Relaxed point defects in Bi2SiO5 (Cmc21)

Each is one defect in a periodic cell, named by the atoms that it adds and removes. Nearby atoms may have rearranged, and its site needn't be the most stable one. Unless it was free, the lattice is the bulk crystal's, which may come from another functional.

F in place of one O atom (Bi16FO39Si8, charge +1), loosely relaxed in r2SCAN:
64
Lattice="7.6181 2.745 5.3405 7.6181 2.745 -5.3405 0 10.9798 0" pbc="T T T"
Si 7.611 6.448 -4.329
Si 7.615 11.931 -4.323
O 7.628 5.621 -2.893
O 7.614 11.096 -2.903
O 8.938 3.615 -1.819
O 6.244 9.167 -1.755
O 6.172 3.75 -1.741
Si 7.602 4.499 -1.66
O 9.008 9.194 -1.739
Si 7.613 10.005 -1.638
Bi 2.562 9.72 -1.391
Bi 2.498 4.273 -1.3
Bi 5.116 7.034 -1.318
Bi 10.05 7.106 -1.262
Bi 12.73 9.77 -1.305
Bi 5.083 12.547 -1.27
Bi 10.17 12.497 -1.291
Bi 12.781 15.264 -1.186
O 7.656 5.321 -0.219
O 7.605 10.869 -0.231
O 3.808 2.84 -0.054
O 3.819 5.554 -0.11
O 11.422 5.577 -0.14
O 3.813 8.288 -0.11
O 11.383 8.329 -0.097
O 3.783 11.022 -0.12
O 11.452 11.048 -0.093
O 11.452 13.794 -0.089
O 1.354 4.557 0.883
O 6.199 7.204 0.91
O 8.962 7.326 0.857
O 1.372 10.026 0.914
O 13.829 9.986 0.897
O 6.262 12.844 0.863
O 13.849 15.499 0.867
Si 7.616 6.446 1.015
Si 7.609 11.972 1.023
O 9.034 12.729 0.957
Bi 5.12 4.065 1.248
Bi 2.406 1.04 1.301
Bi 2.528 6.689 1.345
Bi 12.741 12.178 1.343
Bi 10.129 3.937 1.377
Bi 12.648 6.759 1.367
Bi 5.072 9.433 1.361
Bi 10.127 9.491 1.373
O 7.668 5.616 2.444
O 7.543 11.111 2.439
F 3.834 2.668 2.536
O 3.782 5.354 2.54
O 3.778 10.907 2.548
O 11.407 5.427 2.575
O 3.805 8.144 2.576
O 11.387 8.174 2.564
O 11.443 10.918 2.569
O 11.439 13.639 2.555
O 6.221 3.697 3.537
O 8.998 3.662 3.582
O 6.224 9.163 3.592
O 8.997 9.202 3.553
Si 7.617 4.492 3.682
Si 7.602 9.996 3.678
O 7.627 5.323 5.117
O 7.616 10.848 5.101

F in place of one O atom (Bi16FO39Si8, charge -1), loosely relaxed in r2SCAN:
64
Lattice="7.6181 2.745 5.3405 7.6181 2.745 -5.3405 0 10.9798 0" pbc="T T T"
O 8.946 7.409 -4.36
Si 7.628 6.498 -4.278
Si 7.599 11.956 -4.308
O 6.329 12.92 -4.329
O 7.556 5.604 -2.892
O 7.575 11.114 -2.882
F 10.26 5.371 -2.672
O 8.689 3.372 -1.911
O 6.303 9.103 -1.808
O 6.048 3.871 -1.666
Si 7.551 4.469 -1.659
O 9.058 9.302 -1.729
Si 7.617 10.01 -1.649
Bi 12.69 15.406 -1.564
Bi 2.633 9.68 -1.444
Bi 2.54 4.29 -1.259
Bi 5.128 6.913 -1.282
Bi 12.713 9.738 -1.34
Bi 10.154 12.515 -1.343
Bi 5.11 12.606 -1.311
Bi 9.993 7.162 -1.237
O 7.821 5.341 -0.258
O 11.426 5.617 -0.204
O 7.577 10.806 -0.205
O 3.863 10.973 -0.19
O 11.408 13.843 -0.205
O 3.783 5.568 -0.073
O 3.865 8.276 -0.137
O 11.47 11.059 -0.124
O 3.763 2.742 -0.033
O 11.423 8.361 -0.044
O 6.341 12.807 0.838
O 6.248 7.189 0.876
O 1.458 9.848 0.862
O 13.834 9.997 0.888
O 9.086 12.678 0.919
Si 7.653 6.421 1.022
O 8.969 7.356 0.962
Si 7.667 11.927 1.015
Bi 2.334 0.993 1.152
Bi 10.209 3.948 1.287
Bi 2.533 6.702 1.35
Bi 12.71 6.708 1.307
Bi 5.114 9.437 1.319
Bi 12.794 12.155 1.303
Bi 10.163 9.487 1.401
Bi 5.122 3.786 1.572
O 11.415 5.442 2.533
O 7.746 5.61 2.457
O 3.857 8.167 2.543
O 3.77 10.959 2.458
O 7.592 11.129 2.461
O 11.496 13.645 2.487
O 3.762 5.401 2.633
O 11.398 8.168 2.596
O 11.517 10.903 2.556
O 6.269 9.133 3.537
O 9.027 9.275 3.638
O 9.106 3.692 3.651
O 6.36 3.765 3.714
Si 7.752 4.549 3.734
Si 7.598 10.02 3.714
O 7.776 5.428 5.135
O 7.497 10.827 5.154

F in place of one O atom (Bi16FO39Si8, atomic moments summing to 0.5 μB), loosely relaxed in r2SCAN:
64
Lattice="7.6181 2.745 5.3405 7.6181 2.745 -5.3405 0 10.9798 0" pbc="T T T"
Si 7.728 6.866 -4.917
Si 7.614 11.943 -4.366
O 9.066 7.187 -4.086
O 7.615 11.103 -2.938
F 7.528 5.65 -2.431
O 6.246 9.184 -1.798
O 9.034 9.233 -1.755
O 8.989 3.665 -1.713
Si 7.625 10.01 -1.678
O 6.21 3.634 -1.608
Bi 2.569 4.298 -1.455
Si 7.6 4.385 -1.389
Bi 10.106 7.039 -1.424
Bi 5.129 7.059 -1.376
Bi 2.515 9.762 -1.363
Bi 12.694 9.777 -1.405
Bi 5.084 12.514 -1.35
Bi 10.136 12.516 -1.358
Bi 12.712 15.267 -1.362
O 7.59 10.869 -0.261
O 3.807 5.549 -0.155
O 3.81 8.303 -0.159
O 11.441 8.282 -0.158
O 11.433 11.056 -0.162
O 3.768 2.785 -0.132
O 11.443 5.571 -0.143
O 3.765 11.054 -0.132
O 11.43 13.795 -0.147
O 7.65 5.139 0.068
O 8.983 12.805 0.847
O 6.25 7.256 0.858
O 9.008 7.256 0.923
O 1.375 10.024 0.859
O 13.865 10.025 0.904
O 6.208 12.779 0.887
O 13.847 15.502 0.859
Si 7.605 11.98 0.982
Si 7.624 6.454 1.102
Bi 12.715 6.736 1.238
Bi 2.5 1.249 1.303
Bi 5.066 3.954 1.284
Bi 10.149 3.965 1.313
Bi 2.519 6.683 1.289
Bi 5.075 9.473 1.303
Bi 10.146 9.466 1.274
Bi 12.709 12.191 1.302
O 7.621 11.153 2.411
O 3.792 2.697 2.546
O 3.813 5.449 2.532
O 11.456 5.454 2.525
O 3.798 8.173 2.496
O 11.45 8.194 2.481
O 3.792 10.925 2.52
O 11.436 10.916 2.509
O 11.424 13.653 2.526
O 7.603 5.746 2.594
O 8.987 3.687 3.524
O 6.237 9.207 3.489
O 9.037 9.238 3.486
O 6.222 3.732 3.606
Si 7.629 10.012 3.627
Si 7.623 4.519 3.713
O 7.618 10.826 5.073
O 7.691 5.295 5.194

F in place of one O atom (Bi16FO39Si8, charge +1), relaxed in HSE06:
64
Lattice="7.6181 2.745 5.3405 7.6181 2.745 -5.3405 0 10.9798 0" pbc="T T T"
Si 7.614 6.445 -4.345
Si 7.616 11.922 -4.337
O 7.626 5.616 -2.915
O 7.612 11.088 -2.921
O 8.932 3.618 -1.835
O 6.181 3.745 -1.759
O 6.253 9.16 -1.774
O 9.003 9.189 -1.761
Si 7.6 4.504 -1.677
Si 7.615 10.004 -1.653
Bi 2.565 9.729 -1.367
Bi 2.504 4.284 -1.269
Bi 5.118 7.044 -1.283
Bi 12.728 9.781 -1.271
Bi 10.166 12.51 -1.256
Bi 10.063 7.112 -1.235
Bi 5.085 12.558 -1.243
Bi 12.78 15.283 -1.16
O 7.606 10.868 -0.251
O 7.659 5.329 -0.242
O 3.822 2.859 -0.052
O 3.815 5.567 -0.099
O 11.431 5.593 -0.131
O 3.824 8.304 -0.104
O 11.376 8.346 -0.09
O 3.77 11.038 -0.12
O 11.467 11.068 -0.087
O 11.447 13.81 -0.084
O 8.957 7.326 0.847
O 6.266 12.836 0.846
O 1.349 4.56 0.862
O 6.209 7.211 0.889
O 1.362 10.028 0.9
O 13.839 9.99 0.877
O 9.024 12.738 0.936
O 13.856 15.493 0.851
Si 7.617 6.444 0.998
Si 7.611 11.967 1.005
Bi 2.398 1.014 1.33
Bi 5.114 4.058 1.283
Bi 10.135 3.925 1.411
Bi 2.535 6.678 1.382
Bi 12.636 6.749 1.406
Bi 5.065 9.429 1.395
Bi 10.128 9.484 1.403
Bi 12.737 12.173 1.376
O 7.663 5.614 2.423
O 7.547 11.106 2.418
F 3.834 2.658 2.533
O 3.776 5.34 2.542
O 3.756 10.879 2.549
O 11.409 5.413 2.583
O 3.815 8.128 2.585
O 11.374 8.163 2.569
O 11.451 10.908 2.578
O 11.428 13.619 2.56
O 6.227 3.696 3.52
O 8.992 9.201 3.536
O 8.99 3.665 3.556
O 6.233 9.16 3.572
Si 7.615 4.497 3.665
Si 7.603 10 3.661
O 7.628 5.33 5.096
O 7.62 10.847 5.084

F in place of one O atom (Bi16FO39Si8, charge -1), relaxed in HSE06:
64
Lattice="7.6181 2.745 5.3405 7.6181 2.745 -5.3405 0 10.9798 0" pbc="T T T"
O 8.947 7.403 -4.381
Si 7.632 6.492 -4.294
Si 7.596 11.956 -4.321
O 6.335 12.926 -4.333
O 7.558 5.599 -2.911
O 7.575 11.106 -2.904
F 10.278 5.371 -2.661
O 8.695 3.381 -1.921
O 6.301 9.105 -1.825
O 6.061 3.855 -1.689
Si 7.553 4.473 -1.674
O 9.042 9.286 -1.747
Si 7.613 10.01 -1.667
Bi 12.693 15.425 -1.543
Bi 2.646 9.69 -1.419
Bi 5.126 6.929 -1.255
Bi 12.704 9.751 -1.309
Bi 10.157 12.53 -1.305
Bi 5.106 12.614 -1.278
Bi 2.552 4.295 -1.234
Bi 10.012 7.161 -1.219
O 7.809 5.338 -0.27
O 11.444 5.64 -0.203
O 7.571 10.806 -0.225
O 3.847 10.992 -0.18
O 11.382 13.868 -0.2
O 3.769 5.601 -0.082
O 3.88 8.298 -0.136
O 11.483 11.079 -0.118
O 3.778 2.769 -0.033
O 11.414 8.38 -0.041
O 6.346 12.814 0.817
O 6.257 7.197 0.855
O 1.448 9.86 0.855
O 13.847 10.002 0.876
O 9.075 12.672 0.902
Si 7.652 6.417 1.01
O 8.967 7.347 0.954
Si 7.659 11.921 0.997
Bi 2.327 0.97 1.192
Bi 10.219 3.939 1.322
Bi 12.712 6.693 1.332
Bi 12.793 12.14 1.333
Bi 2.536 6.685 1.384
Bi 5.1 9.433 1.352
Bi 10.156 9.464 1.427
Bi 5.133 3.767 1.599
O 7.734 5.605 2.441
O 7.574 11.128 2.441
O 11.434 5.42 2.531
O 3.867 8.148 2.548
O 3.76 10.943 2.468
O 11.483 13.616 2.486
O 3.757 5.387 2.635
O 11.389 8.152 2.601
O 11.514 10.887 2.561
O 6.266 9.137 3.527
O 9.113 3.702 3.625
O 9.011 9.276 3.618
O 6.384 3.743 3.704
Si 7.759 4.551 3.72
Si 7.59 10.027 3.699
O 7.774 5.429 5.118
O 7.496 10.845 5.129

F in place of one O atom (Bi16FO39Si8, atomic moments summing to 0.7 μB), relaxed in HSE06:
64
Lattice="7.6181 2.745 5.3405 7.6181 2.745 -5.3405 0 10.9798 0" pbc="T T T"
Si 7.579 11.908 -4.375
Si 7.639 6.461 -4.316
O 7.657 5.577 -2.925
O 7.549 11.104 -2.938
F 10.888 5.222 -2.553
O 8.813 3.458 -1.893
O 6.26 9.143 -1.788
O 9.003 9.245 -1.77
O 6.126 3.813 -1.71
Si 7.595 4.476 -1.676
Si 7.599 10.021 -1.67
Bi 2.598 9.689 -1.385
Bi 5.121 6.964 -1.25
Bi 12.697 9.749 -1.313
Bi 10.169 12.498 -1.287
Bi 2.528 4.246 -1.228
Bi 10.053 7.139 -1.234
Bi 5.071 12.565 -1.249
Bi 12.681 15.335 -1.227
O 7.815 5.357 -0.286
O 7.594 10.87 -0.26
O 3.775 2.785 -0.061
O 3.799 5.552 -0.068
O 11.425 5.654 -0.103
O 3.84 8.277 -0.114
O 3.79 11.001 -0.146
O 11.482 11.072 -0.104
O 11.423 13.855 -0.147
O 11.402 8.356 -0.049
O 6.256 7.22 0.844
O 6.286 12.83 0.835
O 13.842 15.509 0.789
O 1.368 4.585 0.92
O 8.974 7.358 0.874
O 1.36 9.948 0.852
O 13.859 9.992 0.921
O 9.037 12.735 0.917
Si 7.651 6.435 0.982
Si 7.627 11.964 0.992
Bi 2.354 0.991 1.29
Bi 10.147 3.926 1.408
Bi 5.171 4.005 1.381
Bi 2.54 6.69 1.383
Bi 12.642 6.775 1.399
Bi 5.08 9.438 1.367
Bi 10.123 9.471 1.424
Bi 12.772 12.124 1.379
O 7.739 5.642 2.426
O 7.563 11.121 2.412
O 3.74 10.848 2.496
O 11.44 13.604 2.529
O 3.799 5.445 2.622
O 11.416 5.42 2.568
O 3.84 8.141 2.562
O 11.373 8.152 2.594
O 11.476 10.885 2.58
O 6.241 9.148 3.508
O 8.998 9.223 3.538
O 9.017 3.669 3.559
O 6.266 3.777 3.582
Si 7.595 9.998 3.641
Si 7.671 4.542 3.676
O 7.704 5.389 5.094
O 7.56 10.803 5.079
